Relaxed structures from a DFT study of these cases:
- W on Ga's site with added H near the interface of amorphous SiO2 on amorphous InGaZnO4 (model 2)
- W on Ga's site near the interface of amorphous SiO2 on amorphous InGaZnO4 (model 2)

They can include metastable forms and reference structures, such as a clean host or a free molecule. Learned potentials proposed many of the starting structures, and made any amorphous part.

A periodic cell (Ga19HIn20O150Si35WZn20, charge +4), relaxed in r2SCAN:
246
Lattice="11 0 0 0 11 0 0 0 26.7144" pbc="T T T"
In 8.28 5.652 0.001
O 1.307 6.947 0.087
O 3.624 9.136 0.148
In 10.975 9.115 0.073
Zn 8.967 1.164 0.201
O 6.961 1.375 0.207
Zn 10.7 3.442 0.552
O 7.234 3.871 0.583
O 6.669 6.839 0.713
Zn 5.83 0.056 0.926
O 6.786 9.417 0.884
O 9.711 10.588 0.988
Ga 2.558 10.555 1.09
Zn 2.806 7.676 1.175
O 9.91 7.894 1.42
Zn 2.35 2.608 1.649
Zn 0.03 6.316 1.645
O 4.204 0.094 1.848
O 9.563 2.419 1.827
O 3.902 6.282 1.761
O 1.547 9.136 1.803
O 0.982 4.18 1.921
O 9.14 5.387 2.04
O 1.572 0.887 2.103
In 8.519 9.255 2.211
Zn 10.518 0.739 2.439
In 5.721 6.69 2.577
In 7.945 3.479 2.651
O 3.357 3.336 3.079
O 1.194 6.733 3.22
In 2.788 5.321 3.256
O 7.479 7.732 3.357
O 6.605 2.092 3.46
Ga 4.527 10.274 3.507
O 6.828 5.151 3.613
Ga 1.594 8.52 3.605
O 8.941 10.834 3.551
In 0.134 3.554 3.712
Ga 8.566 6.155 3.653
O 3.513 8.741 3.756
O 6.33 10.225 3.783
Zn 4.771 2.418 3.947
Zn 1.907 0.712 4.09
Ga 7.372 0.685 4.404
O 0.256 1.634 4.36
O 9.287 4.073 4.395
O 4.445 6.266 4.439
O 3.79 0.648 4.525
O 0.913 9.938 4.608
Zn 6.892 8.742 5.079
Zn 10.098 0.107 5.154
O 1.575 4.598 5.167
O 9.439 6.756 5.188
Ga 5.823 5.232 5.307
Ga 3.766 7.731 5.492
O 4.678 3.682 5.623
O 8.624 1.355 5.66
O 1.845 7.754 5.662
O 6.665 6.871 6.002
O 5.002 9.065 6.044
In 0.361 6.284 6.111
O 6.148 0.935 6.248
Ga 2.867 3.642 6.187
O 8.265 9.628 6.171
In 9.175 3.219 6.409
O 7.254 4.421 6.351
Ga 1.137 9.441 6.464
In 4.264 0.111 6.554
Ga 8.275 6.079 6.613
O 2.603 1.824 6.656
Zn 6.258 2.77 6.86
O 0.019 10.922 6.913
O 4.075 6.658 7.083
O 9.833 5.166 7.236
Zn 7.831 0.373 7.291
O 2.668 9.947 7.386
Ga 0.953 1.357 7.493
Zn 5.699 7.732 7.484
O 10.917 8.325 7.497
O 10.88 2.82 7.628
Ga 9.121 8.844 7.553
O 2.693 4.141 7.977
O 7.963 2.292 8.078
O 8.293 7.249 8.154
O 1.163 6.183 8.285
O 5.229 3.365 8.446
Ga 3.025 5.971 8.367
Zn 0.262 4.44 8.613
Zn 3.26 2.338 8.691
O 4.421 0.652 8.789
O 8.447 10.042 8.834
O 5.458 8.644 9.11
Ga 0.684 7.833 9.249
In 3.63 9.674 9.223
O 1.616 1.32 9.259
O 7.001 5.241 9.265
Ga 8.512 2.789 9.722
Ga 8.761 6.189 9.664
O 2.677 7.746 9.676
O 4.298 5.649 9.846
W 5.645 4.318 9.867
O 9.411 4.428 10.114
O 0.487 9.563 10.132
Zn 9.79 10.581 10.145
O 10.32 7.086 10.226
In 7.106 9.007 10.248
O 9.71 1.546 10.392
Ga 0.497 1.964 10.533
O 4.019 3 10.691
O 6.839 2.952 10.719
In 4.932 1.114 10.812
O 0.995 3.784 10.757
O 7.836 7.095 11.075
O 6.463 10.854 11.092
Ga 3.663 7.147 11.219
O 3.622 10.466 11.289
Ga 2.65 3.883 11.589
O 8.75 9.654 11.631
Zn 10.477 4.669 11.827
In 1.574 10.116 11.792
O 5.68 4.851 11.919
O 5.234 7.913 12.03
O 0.928 1.108 12.105
H 4.736 5.101 12.135
O 3.206 5.576 12.206
In 9.677 7.873 12.185
O 2.586 8.176 12.411
Zn 6.922 3.396 12.761
O 10.754 6.237 12.838
In 6.731 6.537 12.809
In 7.506 10.935 12.807
In 4.174 9.383 13.235
O 6.021 1.851 13.307
O 2.549 3.359 13.329
O 8.058 4.801 13.405
Zn 1.295 7.102 13.393
O 0.254 9.033 13.373
O 10.297 3.522 13.564
O 8.959 0.823 13.826
O 8.203 7.637 13.824
In 0.851 2.131 13.889
O 2.388 10.459 13.888
O 5.686 10.536 14.11
In 3.339 5.003 14.33
O 5.235 6.142 14.375
Si 9.148 4.202 14.522
Si 1.051 9.842 14.558
Si 5.556 1.089 14.697
O 0.11 0.085 15.023
O 2.11 6.478 15.144
Si 9.467 0.083 15.158
O 4.078 1.514 15.174
O 8.22 3.139 15.324
O 8.76 9.646 15.283
O 3.983 8.225 15.433
Si 8.136 8.168 15.362
O 1.606 2.558 15.682
O 9.777 5.142 15.688
Si 5.254 7.175 15.652
O 6.544 8.107 15.712
O 1.386 8.892 15.806
O 6.571 1.29 15.933
Si 3.108 2.393 16.143
Si 2.503 7.768 16.089
O 3.846 3.952 16.159
Si 7.949 2.002 16.445
O 9.154 0.932 16.468
O 8.898 7.374 16.507
O 4.972 6.235 16.916
Si 9.358 5.926 17.07
Si 4.58 4.755 17.453
O 3.104 1.882 17.642
O 2.679 7.577 17.643
O 8.139 5.191 17.83
O 7.957 2.554 17.94
O 5.872 3.943 17.861
O 10.532 6.173 18.136
O 0.707 0.762 18.418
Si 7.364 3.939 18.505
O 3.557 4.851 18.657
Si 1.974 1.747 18.804
O 1.377 3.176 19.249
Si 2.605 7.928 19.242
O 9.848 9.758 19.275
O 3.011 9.46 19.499
Si 10.83 0.034 19.596
Si 10.848 6.542 19.705
O 1.131 7.517 19.711
O 2.874 1.086 19.971
O 7.382 3.922 20.102
O 3.644 7.026 20.062
Si 3.757 5.428 20.184
O 9.899 1.118 20.382
O 9.694 7.411 20.442
O 0.103 5.137 20.48
Si 9.282 8.969 20.628
O 0.955 10.497 20.644
Si 2.552 10.615 20.553
Si 1.223 3.972 20.656
O 5.22 5.161 20.721
O 7.695 9.007 20.995
O 2.614 4.714 21.054
Si 6.5 4.449 21.367
Si 9.369 0.568 21.825
O 0.935 2.854 21.786
O 7.75 0.498 21.938
O 9.815 9.958 21.86
O 3.192 10.524 21.999
O 7.351 5.52 22.19
O 5.957 3.238 22.284
O 5.64 9.814 22.329
Si 7.232 9.965 22.25
O 10.008 1.501 22.978
Si 4.418 10.596 23.016
Si 0.431 2.251 23.186
O 4.944 1.069 23.401
O 9.601 4.95 23.411
O 8.862 7.372 23.387
Si 8.251 5.867 23.479
Si 5.369 2.598 23.624
O 7.825 9.675 23.75
O 1.367 1.197 24.022
O 3.996 3.316 24.189
O 0.467 3.463 24.255
O 0.915 6.001 24.381
Si 8.884 8.63 24.399
O 3.878 9.894 24.363
Si 10.755 4.874 24.507
O 6.486 2.777 24.804
O 7.476 5.595 24.847
O 10.313 9.168 24.861
O 3.146 7.352 24.957
O 5.592 8.269 25.417
Si 4.022 8.66 25.363
Si 2.049 6.288 25.492
Si 1.185 1.23 25.636
Si 3.483 3.452 25.705
O 8.198 8.098 25.823
O 2.784 4.885 25.941
O 10.191 4.895 26.069
O 10.762 1.784 26.192
O 2.372 2.309 26.256
O 1.509 10.769 26.267
Si 6.353 2.83 26.414
Si 6.743 8.19 26.518
O 4.746 3.097 26.711

A periodic cell (Ga19HIn20O150Si35WZn20, charge +4), relaxed in r2SCAN:
246
Lattice="11 0 0 0 11 0 0 0 26.7144" pbc="T T T"
O 4.774 3.118 0.011
O 1.321 6.963 0.094
In 10.996 9.134 0.081
Zn 8.998 1.187 0.198
O 6.993 1.388 0.22
O 3.642 9.153 0.154
Zn 10.742 3.474 0.547
O 7.274 3.875 0.568
O 6.67 6.845 0.71
Zn 5.862 0.072 0.949
O 6.809 9.428 0.886
O 9.724 10.609 0.986
Ga 2.584 10.565 1.103
Zn 2.824 7.691 1.18
O 9.93 7.928 1.437
Zn 0.04 6.35 1.649
Zn 2.386 2.608 1.681
O 3.915 6.286 1.758
O 1.569 9.15 1.817
O 4.23 0.105 1.866
O 9.634 2.455 1.864
O 1.039 4.192 1.922
O 9.166 5.409 2.031
O 1.593 0.892 2.126
In 8.533 9.279 2.22
Zn 10.55 0.736 2.437
In 7.977 3.498 2.639
In 5.734 6.698 2.579
O 3.36 3.318 3.161
In 2.788 5.329 3.237
O 1.203 6.752 3.226
O 6.656 2.088 3.429
O 7.496 7.741 3.351
Ga 4.56 10.272 3.523
O 6.852 5.159 3.597
Ga 1.609 8.533 3.621
O 8.986 10.855 3.555
In 0.132 3.543 3.679
Ga 8.593 6.169 3.651
O 3.536 8.741 3.757
O 6.371 10.247 3.779
Zn 4.837 2.394 3.932
Zn 1.946 0.716 4.111
Ga 7.415 0.706 4.42
O 0.316 1.662 4.413
O 9.31 4.102 4.394
O 4.456 6.255 4.439
O 3.831 0.645 4.545
O 0.943 9.951 4.633
O 1.601 4.603 5.138
Zn 6.923 8.755 5.072
Zn 10.143 0.124 5.163
O 9.452 6.771 5.192
Ga 5.858 5.23 5.291
Ga 3.787 7.732 5.488
O 4.752 3.667 5.608
O 8.679 1.379 5.662
O 1.861 7.761 5.683
Ga 2.939 3.588 5.997
O 6.667 6.887 5.977
O 5.035 9.07 6.022
In 0.369 6.286 6.122
O 8.298 9.646 6.156
O 6.191 0.979 6.251
In 9.217 3.248 6.41
O 7.273 4.439 6.354
Ga 1.166 9.467 6.496
In 4.334 0.094 6.575
Ga 8.261 6.106 6.611
O 2.668 1.853 6.665
O 0.063 10.973 6.933
Zn 6.274 2.81 6.977
O 4.086 6.678 7.085
O 9.798 5.21 7.245
Zn 7.862 0.399 7.288
O 2.713 9.955 7.398
Ga 0.985 1.427 7.485
Zn 5.723 7.746 7.481
O 10.916 8.339 7.496
O 0.045 3 7.578
Ga 9.113 8.858 7.562
O 2.776 4.195 7.848
H 1.815 4.043 7.909
O 8.024 2.329 8.059
O 8.245 7.277 8.156
O 1.131 6.126 8.298
Ga 2.999 6.16 8.405
O 5.205 3.384 8.534
Zn 3.391 2.277 8.688
O 4.519 0.62 8.804
Zn 10.905 4.579 8.817
O 8.432 10.07 8.825
O 5.446 8.629 9.113
O 1.662 1.394 9.233
O 6.926 5.273 9.341
Ga 0.637 7.853 9.261
In 3.644 9.702 9.267
O 2.631 7.762 9.645
Ga 8.655 6.233 9.703
Ga 8.431 2.757 9.766
O 4.169 5.671 9.87
W 5.565 4.387 10.006
O 9.329 4.44 10.136
O 0.473 9.588 10.092
O 10.275 7.071 10.211
Zn 9.777 10.596 10.156
O 9.729 1.563 10.326
In 7.087 9.032 10.251
Ga 0.512 1.987 10.513
O 6.781 2.821 10.704
O 3.941 3.002 10.671
O 0.935 3.811 10.763
In 4.982 1.167 10.87
O 7.79 7.14 11.097
O 6.402 10.782 11.179
Ga 3.613 7.11 11.251
O 3.596 10.521 11.287
Ga 2.615 3.923 11.588
O 8.745 9.664 11.618
In 1.539 10.127 11.781
Zn 10.422 4.649 11.892
O 5.666 4.785 11.883
O 5.166 7.878 12.04
O 0.903 1.12 12.081
O 2.868 5.665 12.219
In 9.643 7.886 12.232
O 2.537 8.227 12.369
Zn 6.875 3.388 12.741
In 6.655 6.465 12.77
O 10.694 6.244 12.856
In 7.494 10.875 12.864
In 4.138 9.397 13.218
O 5.973 1.832 13.298
O 2.61 3.311 13.306
Zn 1.367 6.935 13.267
O 0.188 9.098 13.29
O 8.066 4.76 13.387
O 10.307 3.497 13.581
O 8.948 0.824 13.828
O 8.11 7.616 13.807
In 0.884 2.112 13.879
O 2.347 10.461 13.888
O 5.656 10.518 14.132
In 3.453 4.968 14.235
O 5.258 6.13 14.392
Si 9.14 4.174 14.524
Si 1.003 9.809 14.517
Si 5.523 1.077 14.698
O 0.088 0.05 15.051
O 2.152 6.396 15.079
Si 9.45 0.067 15.157
O 4.046 1.493 15.18
O 8.713 9.634 15.222
O 8.217 3.115 15.331
Si 8.089 8.154 15.343
O 3.951 8.209 15.401
O 1.585 2.543 15.684
O 9.763 5.126 15.683
Si 5.23 7.181 15.658
O 1.321 8.789 15.711
O 6.512 8.118 15.75
O 6.542 1.292 15.928
Si 2.467 7.702 16.019
Si 3.091 2.396 16.14
O 3.842 3.943 16.136
Si 7.927 1.981 16.448
O 9.111 0.887 16.48
O 8.883 7.369 16.475
O 4.936 6.239 16.918
Si 9.345 5.926 17.052
Si 4.564 4.746 17.431
O 3.095 1.901 17.646
O 2.619 7.555 17.586
O 5.869 3.946 17.827
O 8.132 5.191 17.823
O 7.943 2.545 17.941
O 10.513 6.186 18.125
O 0.702 0.771 18.424
Si 7.351 3.938 18.488
O 3.561 4.816 18.655
Si 1.972 1.752 18.808
Si 2.587 7.921 19.181
O 1.373 3.176 19.263
O 9.839 9.772 19.285
O 2.988 9.456 19.44
Si 10.832 0.04 19.602
Si 10.838 6.545 19.692
O 1.129 7.508 19.699
O 2.874 1.077 19.968
O 3.65 7.032 19.988
O 7.352 3.928 20.086
Si 3.753 5.439 20.163
O 9.914 1.125 20.405
O 9.695 7.419 20.444
O 0.084 5.139 20.47
Si 2.555 10.595 20.523
Si 9.287 8.976 20.638
O 0.959 10.487 20.64
Si 1.217 3.99 20.657
O 5.205 5.188 20.744
O 2.6 4.753 21.044
O 7.703 9.016 21.018
Si 6.493 4.464 21.358
Si 9.389 0.571 21.846
O 0.947 2.88 21.803
O 9.827 9.959 21.876
O 7.77 0.507 21.972
O 3.212 10.474 21.963
O 7.371 5.52 22.175
O 5.959 3.255 22.288
Si 7.25 9.974 22.275
O 5.661 9.819 22.362
O 10.037 1.5 23
Si 4.415 10.597 23.003
Si 0.453 2.265 23.197
O 4.91 1.086 23.37
O 9.622 4.956 23.409
O 8.874 7.371 23.391
Si 8.264 5.864 23.467
Si 5.365 2.602 23.617
O 7.846 9.678 23.776
O 1.398 1.217 24.037
O 4.008 3.331 24.206
O 0.484 3.474 24.274
O 0.937 6.013 24.386
Si 8.903 8.625 24.407
O 3.872 9.91 24.361
Si 10.774 4.888 24.507
O 6.487 2.752 24.8
O 7.484 5.584 24.832
O 10.334 9.157 24.872
O 3.166 7.365 24.971
O 5.609 8.298 25.418
Si 4.036 8.681 25.364
Si 2.066 6.302 25.5
Si 1.212 1.248 25.649
Si 3.505 3.469 25.722
O 8.215 8.082 25.831
O 2.799 4.899 25.958
O 10.208 4.917 26.069
O 10.789 1.803 26.208
O 2.4 2.322 26.282
O 1.528 10.787 26.285
Si 6.377 2.835 26.41
Si 6.756 8.201 26.521
In 8.291 5.672 26.699

A periodic cell (Ga19HIn20O150Si35WZn20, charge +3, net moment 1 μB), relaxed in r2SCAN:
246
Lattice="11 0 0 0 11 0 0 0 26.7144" pbc="T T T"
In 8.297 5.675 0.003
O 1.324 6.963 0.081
O 3.628 9.141 0.145
In 10.996 9.131 0.076
Zn 8.99 1.176 0.21
O 6.982 1.385 0.202
Zn 10.725 3.455 0.549
O 7.256 3.881 0.562
O 6.673 6.853 0.703
O 6.815 9.435 0.884
Zn 5.871 0.082 0.979
O 9.735 10.6 0.993
Ga 2.578 10.56 1.097
Zn 2.814 7.686 1.192
O 9.913 7.902 1.396
Zn 0.036 6.333 1.641
Zn 2.364 2.61 1.68
O 3.923 6.286 1.747
O 9.583 2.429 1.815
O 1.556 9.147 1.809
O 4.224 0.092 1.86
O 1.013 4.179 1.915
O 9.159 5.397 2.029
O 1.595 0.887 2.104
In 8.541 9.265 2.222
Zn 10.535 0.753 2.455
In 7.965 3.485 2.635
In 5.737 6.705 2.579
O 3.364 3.325 3.134
In 2.802 5.333 3.236
O 1.213 6.748 3.195
O 6.639 2.071 3.411
O 7.504 7.73 3.352
Ga 4.547 10.265 3.523
O 6.841 5.15 3.594
Ga 1.599 8.527 3.622
O 8.963 10.847 3.555
In 0.154 3.576 3.721
Ga 8.589 6.142 3.665
O 3.524 8.735 3.744
O 6.356 10.238 3.771
Zn 4.824 2.39 3.925
Zn 1.929 0.707 4.096
O 0.281 1.646 4.344
Ga 7.394 0.701 4.426
O 9.296 4.1 4.384
O 4.452 6.257 4.437
O 3.814 0.645 4.535
O 0.923 9.952 4.622
O 1.605 4.603 5.137
Zn 6.919 8.751 5.069
Zn 10.12 0.114 5.163
O 9.439 6.762 5.204
Ga 5.849 5.228 5.29
Ga 3.775 7.733 5.486
O 4.747 3.66 5.602
O 8.67 1.384 5.657
O 1.849 7.765 5.662
Ga 2.937 3.584 6.005
O 6.654 6.887 5.979
O 5.025 9.071 6.011
In 0.354 6.29 6.149
O 6.186 0.976 6.232
O 8.295 9.647 6.151
In 9.202 3.252 6.417
O 7.26 4.438 6.353
Ga 1.153 9.467 6.489
In 4.322 0.096 6.568
Ga 8.244 6.108 6.626
O 2.654 1.849 6.661
O 0.052 10.976 6.924
Zn 6.265 2.805 6.975
O 4.072 6.68 7.082
Zn 7.854 0.401 7.29
O 9.768 5.205 7.275
O 2.7 9.952 7.388
Ga 0.975 1.423 7.492
Zn 5.709 7.752 7.48
O 10.908 8.335 7.493
O 0.041 3.002 7.567
Ga 9.103 8.861 7.564
H 1.812 4.05 7.912
O 2.775 4.192 7.854
O 8.012 2.326 8.063
O 8.231 7.286 8.166
O 1.123 6.119 8.298
Ga 2.993 6.162 8.411
O 5.207 3.388 8.535
Zn 3.378 2.282 8.693
O 4.51 0.625 8.783
Zn 10.899 4.568 8.828
O 8.422 10.078 8.822
O 5.436 8.636 9.111
O 1.652 1.394 9.239
O 6.925 5.273 9.345
Ga 0.633 7.852 9.264
In 3.627 9.702 9.261
O 2.623 7.752 9.648
Ga 8.657 6.231 9.706
Ga 8.426 2.757 9.771
O 4.176 5.679 9.868
W 5.561 4.39 10.008
O 0.47 9.588 10.089
O 9.322 4.437 10.152
O 10.277 7.066 10.219
Zn 9.774 10.593 10.151
O 9.72 1.56 10.334
In 7.08 9.029 10.256
Ga 0.503 1.987 10.524
O 6.776 2.821 10.71
O 3.934 3.013 10.666
In 4.984 1.169 10.837
O 0.926 3.812 10.772
O 7.797 7.138 11.107
O 6.39 10.776 11.194
Ga 3.616 7.12 11.251
O 3.592 10.532 11.282
Ga 2.611 3.93 11.588
O 8.749 9.669 11.623
In 1.536 10.129 11.779
Zn 10.419 4.655 11.9
O 5.667 4.79 11.89
O 5.173 7.883 12.04
O 0.899 1.12 12.091
O 2.869 5.673 12.22
In 9.648 7.891 12.235
O 2.546 8.237 12.377
Zn 6.877 3.397 12.734
In 6.661 6.474 12.776
O 10.696 6.248 12.87
In 7.506 10.9 12.861
In 4.157 9.43 13.19
O 6.03 1.834 13.343
O 2.616 3.318 13.311
Zn 1.374 6.942 13.262
O 0.198 9.104 13.306
O 8.064 4.76 13.415
O 10.308 3.495 13.596
O 8.121 7.62 13.823
O 8.964 0.816 13.856
In 0.894 2.117 13.885
O 2.361 10.472 13.896
In 3.47 4.98 14.224
O 5.673 10.518 14.157
O 5.274 6.141 14.407
Si 9.142 4.168 14.539
Si 1.022 9.815 14.525
Si 5.552 1.075 14.723
O 0.108 0.051 15.075
O 2.164 6.399 15.085
Si 9.471 0.061 15.179
O 4.072 1.502 15.191
O 8.748 9.624 15.265
O 8.23 3.112 15.364
O 3.964 8.213 15.43
Si 8.102 8.153 15.358
O 1.603 2.546 15.692
O 9.774 5.119 15.697
Si 5.244 7.191 15.672
O 1.339 8.796 15.724
O 6.527 8.127 15.772
O 6.555 1.279 15.973
Si 2.479 7.702 16.023
Si 3.111 2.406 16.139
O 3.86 3.953 16.14
O 9.131 0.882 16.505
Si 7.944 1.971 16.472
O 8.882 7.357 16.495
O 4.965 6.244 16.936
Si 9.357 5.919 17.062
Si 4.584 4.75 17.432
O 3.114 1.911 17.648
O 2.616 7.541 17.594
O 5.884 3.944 17.839
O 8.155 5.181 17.85
O 7.957 2.535 17.967
O 10.531 6.184 18.129
O 0.714 0.773 18.414
Si 7.365 3.931 18.501
O 3.577 4.817 18.656
Si 1.983 1.757 18.799
Si 2.592 7.918 19.181
O 1.379 3.179 19.258
O 9.848 9.771 19.272
O 2.995 9.455 19.437
Si 10.839 0.041 19.587
Si 10.847 6.546 19.695
O 1.135 7.513 19.715
O 2.878 1.079 19.963
O 3.654 7.033 19.995
O 7.359 3.924 20.101
Si 3.762 5.44 20.161
O 9.919 1.126 20.387
O 9.698 7.42 20.439
O 0.093 5.14 20.475
Si 2.559 10.596 20.517
Si 9.292 8.979 20.625
O 0.963 10.488 20.629
Si 1.225 3.988 20.654
O 5.213 5.194 20.746
O 2.609 4.749 21.041
O 7.706 9.02 21
Si 6.493 4.462 21.366
Si 9.39 0.575 21.828
O 0.954 2.874 21.793
O 7.77 0.511 21.945
O 9.829 9.965 21.86
O 3.214 10.477 21.957
O 7.365 5.516 22.19
O 5.947 3.249 22.281
O 5.662 9.822 22.343
Si 7.251 9.978 22.258
O 10.032 1.507 22.98
Si 4.417 10.592 22.999
Si 0.453 2.263 23.189
O 4.915 1.078 23.372
O 9.624 4.964 23.406
O 8.868 7.379 23.381
Si 8.266 5.87 23.476
Si 5.36 2.599 23.616
O 7.85 9.689 23.755
O 1.392 1.21 24.023
O 3.998 3.324 24.194
O 0.484 3.474 24.259
O 3.871 9.896 24.348
O 0.938 6.011 24.378
Si 8.901 8.634 24.399
Si 10.774 4.887 24.507
O 6.484 2.762 24.791
O 7.496 5.593 24.844
O 10.333 9.162 24.86
O 3.173 7.354 24.953
O 5.609 8.303 25.415
Si 4.033 8.673 25.362
Si 2.068 6.3 25.493
Si 1.207 1.24 25.639
Si 3.496 3.461 25.714
O 8.208 8.101 25.816
O 2.798 4.894 25.946
O 10.209 4.909 26.065
O 10.782 1.794 26.186
O 2.392 2.317 26.263
O 1.53 10.779 26.266
Si 6.372 2.836 26.404
Si 6.757 8.211 26.519
O 4.766 3.11 26.711

A periodic cell (Ga19HIn20O150Si35WZn20, charge +4), relaxed in HSE06:
246
Lattice="11 0 0 0 11 0 0 0 26.7144" pbc="T T T"
O 4.754 3.107 -0.002
O 1.337 6.936 0.079
O 3.639 9.154 0.108
In 10.973 9.17 0.063
Zn 8.975 1.197 0.182
O 6.956 1.373 0.196
Zn 10.736 3.464 0.549
O 7.243 3.858 0.576
O 6.704 6.832 0.704
Zn 5.836 0.029 0.886
O 6.813 9.403 0.875
O 9.714 10.624 0.979
Zn 2.831 7.692 1.139
Ga 2.582 10.561 1.079
O 9.958 7.968 1.446
Zn 0.047 6.372 1.631
Zn 2.388 2.616 1.682
O 9.571 2.443 1.802
O 3.941 6.32 1.77
O 1.585 9.145 1.798
O 4.231 0.065 1.852
O 1.024 4.161 1.934
O 9.164 5.425 2.021
O 1.613 0.89 2.097
In 8.54 9.291 2.202
Zn 10.537 0.777 2.422
In 7.99 3.506 2.65
In 5.759 6.7 2.566
O 3.37 3.349 3.152
In 2.821 5.349 3.23
O 1.237 6.75 3.203
O 7.492 7.764 3.336
O 6.662 2.118 3.453
Ga 4.552 10.281 3.524
O 8.969 10.849 3.548
O 6.869 5.18 3.596
Ga 8.589 6.205 3.621
Ga 1.62 8.534 3.598
In 0.177 3.574 3.723
O 3.528 8.756 3.781
O 6.353 10.264 3.809
Zn 4.833 2.408 3.945
Zn 1.93 0.687 4.077
O 0.295 1.648 4.328
Ga 7.421 0.714 4.397
O 9.329 4.062 4.384
O 4.463 6.267 4.443
O 3.817 0.652 4.544
O 0.943 9.934 4.622
O 1.605 4.611 5.146
Zn 6.92 8.769 5.081
Zn 10.136 0.132 5.154
O 9.457 6.758 5.167
Ga 5.868 5.245 5.285
Ga 3.779 7.737 5.495
O 4.751 3.695 5.611
O 8.661 1.373 5.664
O 1.848 7.755 5.691
Ga 2.948 3.611 6.012
O 6.669 6.891 5.982
O 5.025 9.071 6.036
In 0.368 6.3 6.13
O 8.295 9.641 6.181
O 6.163 0.993 6.289
O 7.282 4.445 6.345
In 9.203 3.244 6.397
Ga 1.168 9.472 6.489
In 4.325 0.093 6.568
Ga 8.27 6.107 6.593
O 2.662 1.881 6.673
O 0.089 10.994 6.903
Zn 6.273 2.825 6.995
O 4.064 6.699 7.103
O 9.815 5.212 7.199
Zn 7.842 0.398 7.284
O 2.715 9.957 7.396
Ga 0.982 1.446 7.49
Zn 5.709 7.749 7.487
O 10.918 8.365 7.513
O 0.028 3.006 7.559
Ga 9.108 8.855 7.583
H 1.811 4.062 7.908
O 2.766 4.216 7.852
O 8.033 2.343 8.062
O 8.263 7.257 8.147
O 1.12 6.141 8.316
Ga 2.989 6.173 8.428
O 5.198 3.396 8.563
Zn 3.379 2.289 8.688
O 4.484 0.618 8.81
Zn 10.88 4.59 8.789
O 8.429 10.059 8.844
O 5.453 8.653 9.12
O 1.643 1.432 9.237
Ga 0.626 7.873 9.277
In 3.64 9.691 9.261
O 6.898 5.293 9.367
Ga 8.643 6.259 9.722
O 2.626 7.767 9.661
Ga 8.435 2.776 9.766
O 4.155 5.664 9.891
W 5.562 4.391 10.026
O 9.33 4.467 10.121
O 0.473 9.607 10.117
O 10.248 7.12 10.221
Zn 9.763 10.604 10.182
O 9.729 1.583 10.339
In 7.077 9.057 10.268
Ga 0.511 1.995 10.541
O 6.791 2.855 10.707
O 3.95 3.001 10.704
In 4.944 1.149 10.845
O 0.94 3.807 10.808
O 7.769 7.161 11.111
O 6.4 10.822 11.169
Ga 3.6 7.111 11.274
O 3.585 10.508 11.279
Ga 2.623 3.931 11.616
O 8.715 9.676 11.642
In 1.538 10.13 11.799
Zn 10.43 4.657 11.909
O 5.668 4.801 11.894
O 0.909 1.123 12.104
O 5.148 7.88 12.063
O 2.867 5.67 12.244
In 9.62 7.906 12.252
O 2.53 8.235 12.381
Zn 6.859 3.398 12.75
O 10.681 6.271 12.84
In 6.643 6.478 12.788
In 7.465 10.914 12.863
In 4.126 9.395 13.226
O 6.014 1.821 13.333
O 2.609 3.335 13.335
Zn 1.347 6.958 13.293
O 0.194 9.097 13.305
O 8.051 4.747 13.439
O 10.294 3.483 13.59
O 8.096 7.616 13.824
O 8.925 0.768 13.874
In 0.889 2.131 13.892
O 2.348 10.456 13.894
O 5.641 10.516 14.123
In 3.442 4.989 14.261
O 5.249 6.14 14.407
Si 1.005 9.814 14.529
Si 9.133 4.145 14.551
Si 5.533 1.066 14.715
O 0.089 0.049 15.06
O 2.149 6.413 15.093
Si 9.454 0.026 15.193
O 4.064 1.505 15.186
O 8.776 9.574 15.29
O 8.238 3.078 15.372
Si 8.086 8.127 15.369
O 3.952 8.213 15.414
O 1.602 2.531 15.69
O 9.781 5.089 15.699
Si 5.228 7.188 15.673
O 1.329 8.799 15.724
O 6.507 8.128 15.761
O 6.548 1.25 15.949
Si 2.471 7.713 16.033
Si 3.107 2.402 16.145
O 3.846 3.952 16.146
O 9.11 0.845 16.514
Si 7.929 1.937 16.474
O 8.832 7.295 16.493
O 4.94 6.242 16.927
Si 9.363 5.882 17.069
Si 4.582 4.747 17.437
O 3.116 1.907 17.648
O 2.628 7.561 17.595
O 5.896 3.957 17.808
O 8.197 5.119 17.871
O 7.915 2.487 17.97
O 10.542 6.191 18.112
O 0.727 0.775 18.413
Si 7.359 3.896 18.503
O 3.593 4.81 18.669
Si 1.992 1.754 18.805
Si 2.604 7.919 19.188
O 1.392 3.174 19.265
O 9.865 9.775 19.254
O 3.009 9.451 19.444
Si 10.852 0.04 19.582
Si 10.856 6.546 19.68
O 1.149 7.502 19.703
O 2.893 1.074 19.958
O 3.666 7.03 19.991
O 7.33 3.892 20.098
Si 3.764 5.439 20.172
O 9.93 1.124 20.375
O 9.712 7.426 20.416
O 0.093 5.138 20.454
Si 2.57 10.596 20.514
Si 9.303 8.982 20.598
O 0.975 10.489 20.622
Si 1.226 3.993 20.652
O 5.205 5.187 20.769
O 2.602 4.76 21.042
O 7.719 9.021 20.968
Si 6.487 4.447 21.366
Si 9.399 0.571 21.81
O 0.95 2.89 21.799
O 9.835 9.962 21.837
O 7.783 0.504 21.93
O 3.225 10.486 21.953
O 7.373 5.501 22.172
Si 7.269 9.972 22.228
O 5.954 3.238 22.29
O 5.68 9.824 22.307
O 10.038 1.497 22.966
Si 4.441 10.584 22.975
Si 0.447 2.264 23.183
O 4.937 1.061 23.381
O 9.615 4.955 23.41
O 8.87 7.365 23.375
Si 8.261 5.862 23.459
Si 5.366 2.584 23.616
O 7.856 9.673 23.729
O 1.386 1.217 24.023
O 4 3.301 24.189
O 0.463 3.464 24.264
O 3.908 9.869 24.318
O 0.932 5.996 24.378
Si 8.902 8.622 24.381
Si 10.765 4.88 24.504
O 6.478 2.762 24.801
O 7.479 5.593 24.821
O 3.167 7.345 24.947
O 10.328 9.149 24.857
Si 4.044 8.655 25.334
O 5.61 8.259 25.421
Si 2.068 6.285 25.481
Si 1.203 1.252 25.634
Si 3.497 3.453 25.7
O 8.217 8.094 25.806
O 2.809 4.888 25.931
O 10.196 4.909 26.062
O 10.787 1.801 26.194
O 2.391 2.319 26.262
O 1.518 10.79 26.267
Si 6.354 2.824 26.409
Si 6.77 8.18 26.507
In 8.271 5.617 26.681
